Relaxed structures: P63/mmc Hf(0001) on F-43m BAs(111)B

13 cells of Hf(0001) on 12 of BAs(111)B, with [2-750] along [1-21]; the film is strained by +2.0% and +2.0% in the plane and −0.7% along its normal. The learned potential PET-MAD placed the film on the substrate, for up to three pairs of terminations. DFT then relaxed up to 6 Å on each side of the interface, with the rest of the substrate held and the rest of the film rigid, and the same atoms of each slab alone.

The interface (As96B96Hf65), relaxed in r2SCAN+rVV10:
257
Lattice="0 11.7097 0 -10.1409 -5.8548 0 0 0 46.08" pbc="T T F"
B -8.447 -4.798 7.093
B -10.07 -1.989 7.091
B -6.825 -1.984 7.094
B -5.067 1.057 7.093
B -6.69 3.866 7.091
B -3.445 3.871 7.094
B -1.687 6.912 7.093
B -3.31 9.72 7.091
B -0.064 9.726 7.094
As -8.448 -0.839 7.233
As -1.688 -0.839 7.233
As -10.026 1.893 7.232
As -6.873 1.886 7.235
As -3.265 1.893 7.232
As -0.113 1.885 7.235
As -5.068 5.016 7.233
As -6.646 7.748 7.232
As -3.493 7.74 7.235
As -5.067 -0.972 7.294
As -8.447 4.883 7.294
As -1.687 4.883 7.294
B -8.447 -0.965 9.382
B -5.067 -0.973 9.439
B -1.687 -0.965 9.382
B -10.131 1.949 9.383
B -6.765 1.949 9.382
B -3.371 1.949 9.383
B -0.004 1.949 9.382
B -8.447 4.881 9.439
B -5.067 4.89 9.382
B -1.687 4.881 9.439
B -6.751 7.804 9.383
B -3.385 7.804 9.382
As -8.448 -2.924 10.074
As -10.134 0.005 10.088
As -6.761 0.005 10.088
As -3.373 0.005 10.088
As -0.001 0.005 10.088
As -8.448 2.926 10.088
As -5.068 2.931 10.074
As -1.688 2.926 10.088
As -6.753 5.86 10.088
As -3.381 5.86 10.088
As -5.068 8.781 10.088
As -1.687 8.786 10.074
B -8.451 -2.927 12.146
B -5.07 -2.927 12.146
B -6.761 0 12.146
B -3.38 0 12.146
B 0 0 12.146
B -8.451 2.927 12.146
B -5.07 2.927 12.146
B -1.69 2.927 12.146
B -6.761 5.855 12.146
B -3.38 5.855 12.146
B 0 5.855 12.146
B -1.69 8.782 12.146
As -8.451 -4.879 12.836
As -6.761 -1.952 12.836
As -3.38 -1.952 12.836
As -8.451 0.976 12.836
As -5.07 0.976 12.836
As -1.69 0.976 12.836
As -6.761 3.903 12.836
As -3.38 3.903 12.836
As 0 3.903 12.836
As -5.07 6.831 12.836
As -1.69 6.831 12.836
As 0 9.758 12.836
B -8.451 -4.879 14.906
B -6.761 -1.952 14.906
B -3.38 -1.952 14.906
B -8.451 0.976 14.906
B -5.07 0.976 14.906
B -1.69 0.976 14.906
B -6.761 3.903 14.906
B -3.38 3.903 14.906
B 0 3.903 14.906
B -5.07 6.831 14.906
B -1.69 6.831 14.906
B 0 9.758 14.906
As -6.761 -3.903 15.596
As -8.451 -0.976 15.596
As -5.07 -0.976 15.596
As -1.69 -0.976 15.596
As -6.761 1.952 15.596
As -3.38 1.952 15.596
As 0 1.952 15.596
As -8.451 4.879 15.596
As -5.07 4.879 15.596
As -1.69 4.879 15.596
As -3.38 7.807 15.596
As 0 7.807 15.596
B -6.761 -3.903 17.666
B -8.451 -0.976 17.666
B -5.07 -0.976 17.666
B -1.69 -0.976 17.666
B -6.761 1.952 17.666
B -3.38 1.952 17.666
B 0 1.952 17.666
B -8.451 4.879 17.666
B -5.07 4.879 17.666
B -1.69 4.879 17.666
B -3.38 7.807 17.666
B 0 7.806 17.666
As -8.451 -2.927 18.356
As -5.07 -2.927 18.356
As -6.761 0 18.356
As -3.38 0 18.356
As 0 0 18.356
As -8.451 2.927 18.356
As -5.07 2.927 18.356
As -1.69 2.927 18.356
As -6.761 5.855 18.356
As -3.38 5.855 18.356
As 0 5.855 18.356
As -1.69 8.782 18.356
B -8.451 -2.927 20.426
B -5.07 -2.927 20.426
B -6.761 0 20.426
B -3.38 0 20.426
B 0 0 20.426
B -8.451 2.927 20.426
B -5.07 2.927 20.426
B -1.69 2.927 20.426
B -6.761 5.855 20.426
B -3.38 5.855 20.426
B 0 5.855 20.426
B -1.69 8.782 20.426
As -8.451 -4.879 21.116
As -6.761 -1.952 21.116
As -3.38 -1.952 21.116
As -8.451 0.976 21.116
As -5.07 0.976 21.116
As -1.69 0.976 21.116
As -6.761 3.903 21.116
As -3.38 3.903 21.116
As 0 3.903 21.116
As -5.07 6.831 21.116
As -1.69 6.831 21.116
As 0 9.758 21.116
B -8.443 -4.875 23.184
B -10.126 -1.951 23.193
B -6.736 -1.938 23.181
B -8.436 0.979 23.176
B -5.045 0.985 23.181
B -1.669 0.969 23.19
B -10.125 3.895 23.183
B -6.75 3.906 23.165
B -3.366 3.91 23.18
B -5.069 6.839 23.185
B -1.685 6.834 23.194
B -3.362 9.76 23.196
As -6.739 1.956 23.841
As -10.128 -3.908 23.891
As -6.758 -3.881 23.872
As -8.42 -0.969 23.859
As -5.038 -0.958 23.883
As -10.128 1.943 23.883
As -3.345 1.959 23.869
As -8.436 4.878 23.855
As -5.066 4.885 23.851
As -1.677 4.883 23.877
As -3.383 7.81 23.887
As -1.66 10.72 23.89
B -6.771 -3.875 25.934
B -8.375 -0.976 25.912
B -6.705 1.967 25.878
B -3.337 1.985 25.93
B -8.427 4.867 25.901
B -5.07 4.903 25.894
B -1.665 4.893 25.946
B -10.136 -3.922 25.976
B -5.005 -0.933 25.957
B -10.091 1.926 25.957
B -3.394 7.81 25.961
B -1.633 10.701 25.965
As -8.38 2.911 26.644
As -5.032 2.955 26.626
As -6.77 5.888 26.631
As -8.46 -2.896 26.698
As -5.082 -2.876 26.692
As -10.055 -0.049 26.661
As -3.27 0.036 26.686
As -6.679 0.054 26.665
As -1.667 2.956 26.722
As -10.086 5.797 26.725
As -3.406 5.862 26.664
As -1.683 8.714 26.715
Hf -4.77 -0.83 28.826
Hf -6.825 -3.378 28.94
Hf -3.633 7.794 28.873
Hf -1.57 10.402 28.944
Hf -0.675 7.046 28.985
Hf -7.928 -0.078 29.135
Hf -2.791 1.669 29.108
Hf -5.931 2.274 29.076
Hf -0.043 3.597 29.115
Hf -2.848 4.866 29.137
Hf -8.564 3.761 29.214
Hf -5.977 5.476 29.171
Hf -9.497 -5.089 29.321
B -4.644 3.881 30.149
B -6.493 -1.468 30.152
B -0.28 8.86 30.205
Hf -5.11 -2.686 31.541
Hf -5.956 0.425 31.541
Hf -9.036 1.572 31.52
Hf -4.321 5.968 31.547
Hf -8.296 -1.882 31.566
Hf -2.876 -0.321 31.555
Hf -0.643 1.934 31.587
Hf -6.617 3.734 31.647
Hf -1.099 5.089 31.582
Hf -7.48 6.739 31.59
Hf -2.036 8.175 31.57
Hf -9.911 4.697 31.696
Hf -3.565 2.765 31.774
Hf -9.311 -5.315 34.092
Hf -6.971 -3.063 34.092
Hf -10.091 -2.163 34.092
Hf -4.63 -0.812 34.092
Hf -7.751 0.089 34.092
Hf -2.29 1.44 34.092
Hf -5.41 2.341 34.092
Hf -8.531 3.242 34.092
Hf -3.07 4.593 34.092
Hf -6.191 5.494 34.092
Hf -0.73 6.845 34.092
Hf -3.85 7.745 34.092
Hf -1.51 9.997 34.092
Hf -5.153 -2.617 36.642
Hf -8.274 -1.717 36.642
Hf -2.813 -0.366 36.642
Hf -5.934 0.535 36.642
Hf -9.054 1.436 36.642
Hf -0.473 1.886 36.642
Hf -3.593 2.787 36.642
Hf -6.713 3.688 36.642
Hf -9.834 4.589 36.642
Hf -1.253 5.039 36.642
Hf -4.373 5.94 36.642
Hf -7.494 6.84 36.642
Hf -2.033 8.192 36.642
Hf -9.315 -5.322 39.033
Hf -6.975 -3.07 39.033
Hf -10.095 -2.17 39.033
Hf -4.635 -0.819 39.033
Hf -7.755 0.082 39.033
Hf -2.294 1.433 39.033
Hf -5.415 2.334 39.033
Hf -8.535 3.235 39.033
Hf -3.074 4.586 39.033
Hf -6.195 5.487 39.033
Hf -0.734 6.838 39.033
Hf -3.854 7.739 39.033
Hf -1.514 9.99 39.033

The strained slab of P63/mmc Hf(0001) alone (Hf65), relaxed in r2SCAN+rVV10:
65
Lattice="0 11.7097 0 -10.1409 -5.8548 0 0 0 23.04" pbc="T T F"
Hf -9.06 -5.075 6.654
Hf -6.721 -2.824 6.654
Hf -9.84 -1.924 6.653
Hf -4.38 -0.572 6.653
Hf -7.501 0.329 6.654
Hf -2.04 1.68 6.654
Hf -5.159 2.581 6.654
Hf -8.282 3.481 6.654
Hf -2.821 4.831 6.654
Hf -5.941 5.733 6.653
Hf -0.479 7.085 6.653
Hf -3.6 7.985 6.654
Hf -1.26 10.235 6.653
Hf -4.902 -2.375 8.993
Hf -8.023 -1.475 8.993
Hf -2.562 -0.125 8.992
Hf -5.682 0.777 8.992
Hf -8.803 1.678 8.993
Hf -0.222 2.129 8.993
Hf -3.343 3.029 8.994
Hf -6.463 3.93 8.992
Hf -9.584 4.831 8.993
Hf -1.002 5.281 8.992
Hf -4.123 6.182 8.993
Hf -7.243 7.082 8.993
Hf -1.782 8.433 8.993
Hf -9.068 -5.086 11.519
Hf -6.728 -2.835 11.519
Hf -9.848 -1.934 11.519
Hf -4.388 -0.583 11.519
Hf -7.508 0.318 11.519
Hf -2.047 1.669 11.519
Hf -5.168 2.57 11.519
Hf -8.288 3.471 11.519
Hf -2.827 4.822 11.519
Hf -5.948 5.722 11.519
Hf -0.487 7.074 11.519
Hf -3.607 7.974 11.519
Hf -1.267 10.226 11.519
Hf -4.91 -2.389 14.069
Hf -8.031 -1.488 14.069
Hf -2.57 -0.137 14.069
Hf -5.691 0.764 14.069
Hf -8.811 1.665 14.069
Hf -0.23 2.115 14.069
Hf -3.35 3.016 14.069
Hf -6.471 3.917 14.069
Hf -9.591 4.817 14.069
Hf -1.01 5.268 14.069
Hf -4.13 6.168 14.069
Hf -7.251 7.069 14.069
Hf -1.79 8.42 14.069
Hf -9.072 -5.093 16.46
Hf -6.732 -2.842 16.46
Hf -9.852 -1.941 16.46
Hf -4.392 -0.59 16.46
Hf -7.512 0.311 16.46
Hf -2.051 1.662 16.46
Hf -5.172 2.563 16.46
Hf -8.292 3.464 16.46
Hf -2.831 4.815 16.46
Hf -5.952 5.715 16.46
Hf -0.491 7.066 16.46
Hf -3.611 7.967 16.46
Hf -1.271 10.219 16.46

The interface (As96B96Hf65), relaxed in r2SCAN+rVV10:
257
Lattice="0 11.7097 0 -10.1409 -5.8548 0 0 0 48" pbc="T T F"
As -5.043 -2.898 7.04
As -8.424 2.957 7.04
As -1.663 2.957 7.04
B -6.549 -3.782 8.528
B -9.93 2.073 8.528
B -6.967 2.083 8.539
B -3.169 2.073 8.528
B -0.207 2.083 8.539
B -3.587 7.938 8.539
B -5.053 -1.204 8.591
B -8.433 4.651 8.591
B -1.673 4.651 8.591
B -8.432 -0.959 8.823
B -1.672 -0.959 8.823
B -5.052 4.896 8.823
As -10.099 -5.822 9.052
As -8.44 -2.928 9.052
As -6.718 0.033 9.052
As -3.383 0.029 9.051
As -5.059 2.927 9.052
As -6.764 5.884 9.051
As -3.338 5.888 9.052
As -0.003 5.883 9.051
As -1.679 8.782 9.052
As -5.09 -2.916 9.685
As -8.47 2.939 9.685
As -1.709 2.939 9.685
B -10.138 -5.841 11.256
B -8.453 -2.939 11.273
B -6.758 0.014 11.256
B -3.381 0.015 11.255
B -5.073 2.916 11.273
B -6.762 5.87 11.255
B -3.377 5.869 11.256
B -0.001 5.87 11.255
B -1.692 8.77 11.273
B -8.448 2.915 11.604
B -1.687 2.915 11.604
B -5.067 8.77 11.604
As -10.119 -1.923 12.032
As -6.786 -1.936 12.027
As -3.358 -1.923 12.032
As -8.451 0.942 12.035
As -1.691 0.942 12.035
As -5.068 0.97 11.974
As -6.738 3.932 12.032
As -3.405 3.919 12.027
As -8.448 6.825 11.974
As -5.071 6.797 12.035
As -1.688 6.825 11.974
As -0.025 9.773 12.027
B -8.451 -4.879 14.089
B -6.761 -1.952 14.089
B -3.38 -1.952 14.089
B -8.451 0.976 14.089
B -5.07 0.976 14.089
B -1.69 0.976 14.089
B -6.761 3.903 14.089
B -3.38 3.903 14.089
B 0 3.903 14.089
B -5.07 6.831 14.089
B -1.69 6.831 14.089
B 0 9.758 14.089
As -6.761 -3.903 14.779
As -8.451 -0.976 14.779
As -5.07 -0.976 14.779
As -1.69 -0.976 14.779
As -6.761 1.952 14.779
As -3.38 1.952 14.779
As 0 1.952 14.779
As -8.451 4.879 14.779
As -5.07 4.879 14.779
As -1.69 4.879 14.779
As -3.38 7.807 14.779
As 0 7.807 14.779
B -6.761 -3.903 16.849
B -8.451 -0.976 16.849
B -5.07 -0.976 16.849
B -1.69 -0.976 16.849
B -6.761 1.952 16.849
B -3.38 1.952 16.849
B 0 1.952 16.849
B -8.451 4.879 16.849
B -5.07 4.879 16.849
B -1.69 4.879 16.849
B -3.38 7.807 16.849
B 0 7.806 16.849
As -8.451 -2.927 17.539
As -5.07 -2.927 17.539
As -6.761 0 17.539
As -3.38 0 17.539
As 0 0 17.539
As -8.451 2.927 17.539
As -5.07 2.927 17.539
As -1.69 2.927 17.539
As -6.761 5.855 17.539
As -3.38 5.855 17.539
As 0 5.855 17.539
As -1.69 8.782 17.539
B -8.451 -2.927 19.609
B -5.07 -2.927 19.609
B -6.761 0 19.609
B -3.38 0 19.609
B 0 0 19.609
B -8.451 2.927 19.609
B -5.07 2.927 19.609
B -1.69 2.927 19.609
B -6.761 5.855 19.609
B -3.38 5.855 19.609
B 0 5.855 19.609
B -1.69 8.782 19.609
As -8.451 -4.879 20.299
As -6.761 -1.952 20.299
As -3.38 -1.952 20.299
As -8.451 0.976 20.299
As -5.07 0.976 20.299
As -1.69 0.976 20.299
As -6.761 3.903 20.299
As -3.38 3.903 20.299
As 0 3.903 20.299
As -5.07 6.831 20.299
As -1.69 6.831 20.299
As 0 9.758 20.299
B -8.451 -4.879 22.369
B -6.761 -1.952 22.369
B -3.38 -1.952 22.369
B -8.451 0.976 22.369
B -5.07 0.976 22.369
B -1.69 0.976 22.369
B -6.761 3.903 22.369
B -3.38 3.903 22.369
B 0 3.903 22.369
B -5.07 6.831 22.369
B -1.69 6.831 22.369
B 0 9.758 22.369
As -6.761 -3.903 23.059
As -8.451 -0.976 23.059
As -5.07 -0.976 23.059
As -1.69 -0.976 23.059
As -6.761 1.952 23.059
As -3.38 1.952 23.059
As 0 1.952 23.059
As -8.451 4.879 23.059
As -5.07 4.879 23.059
As -1.69 4.879 23.059
As -3.38 7.807 23.059
As 0 7.806 23.059
B -6.759 -3.902 25.017
B -3.384 1.953 25.018
B 0 7.804 25.017
B -8.449 -0.966 25.165
B -5.079 -0.979 25.166
B -6.755 1.945 25.166
B -0.013 1.948 25.161
B -8.451 4.891 25.161
B -5.073 4.881 25.209
B -1.692 4.878 25.208
B -3.378 7.807 25.209
B -1.682 10.726 25.16
As -8.421 -2.945 25.771
As -5.13 -2.943 25.847
As -3.38 0.036 25.773
As -0.001 0.001 25.825
As -10.125 0.058 25.846
As -8.482 2.91 25.773
As -5.029 2.885 25.848
As -6.761 -0.001 25.851
As -1.743 2.883 25.857
As -6.775 5.922 25.857
As -3.381 5.855 25.887
As -1.625 8.76 25.858
B -7.783 -3.313 27.666
B -3.381 0.769 27.67
B -10.072 0.935 27.75
B -9.119 2.543 27.669
B -5.917 -3.332 27.751
B -4.299 2.398 27.754
B -2.483 2.391 27.757
B -6.832 6.807 27.756
B -0.828 8.367 27.757
B -6.763 -0.002 27.907
B -0.002 0 27.858
B -3.381 5.856 27.95
As -8.661 -4.745 28.801
As -6.911 -1.852 28.833
As -1.7 0.731 28.806
As -5.085 0.794 28.831
As -8.293 1.052 28.83
As -9.921 4.019 28.807
As -3.484 3.946 28.879
As -1.675 6.717 28.879
As -4.985 6.899 28.876
Hf -8.895 -2.467 30.927
Hf -3.57 -0.62 30.935
Hf -7.824 3.075 30.944
Hf -5.781 -3.054 31.105
Hf -6.774 0.011 31.061
Hf -9.905 0.671 31.101
Hf -4.615 2.379 31.097
Hf -1.912 4.348 31.087
Hf -5.399 5.333 31.083
Hf -2.827 7.878 31.08
Hf -1.235 1.417 31.324
Hf -8.304 6.184 31.306
Hf -0.631 9.934 31.315
Hf -3.389 5.86 33.355
Hf -7.276 -1.774 33.471
Hf -4.974 0.451 33.47
Hf -8.062 1.335 33.476
Hf -2.743 2.751 33.519
Hf -5.87 3.636 33.491
Hf -0.218 4.817 33.49
Hf -6.414 6.84 33.511
Hf -1.024 7.967 33.518
Hf -4.078 9.108 33.498
Hf -9.566 -4.023 33.58
Hf -1.892 -0.431 33.588
Hf -8.846 4.44 33.585
Hf -5.991 -3.156 36
Hf -9.111 -2.256 36
Hf -3.651 -0.905 36
Hf -6.771 -0.004 36
Hf -9.891 0.897 36
Hf -1.31 1.347 36
Hf -4.431 2.248 36
Hf -7.551 3.149 36
Hf -2.09 4.5 36
Hf -5.211 5.401 36
Hf -8.331 6.301 36
Hf -2.87 7.652 36
Hf -0.53 9.904 36
Hf -9.634 -4.062 38.55
Hf -7.294 -1.81 38.55
Hf -1.833 -0.459 38.55
Hf -4.954 0.442 38.55
Hf -8.074 1.343 38.55
Hf -2.613 2.694 38.55
Hf -5.734 3.595 38.55
Hf -8.854 4.495 38.55
Hf -0.273 4.946 38.55
Hf -3.393 5.846 38.55
Hf -6.514 6.747 38.55
Hf -1.053 8.098 38.55
Hf -4.173 8.999 38.55
Hf -5.995 -3.163 40.941
Hf -9.115 -2.263 40.941
Hf -3.655 -0.912 40.941
Hf -6.775 -0.011 40.941
Hf -9.895 0.89 40.941
Hf -1.314 1.34 40.941
Hf -4.435 2.241 40.941
Hf -7.555 3.142 40.941
Hf -2.095 4.493 40.941
Hf -5.215 5.394 40.941
Hf -8.335 6.294 40.941
Hf -2.875 7.645 40.941
Hf -0.534 9.897 40.941
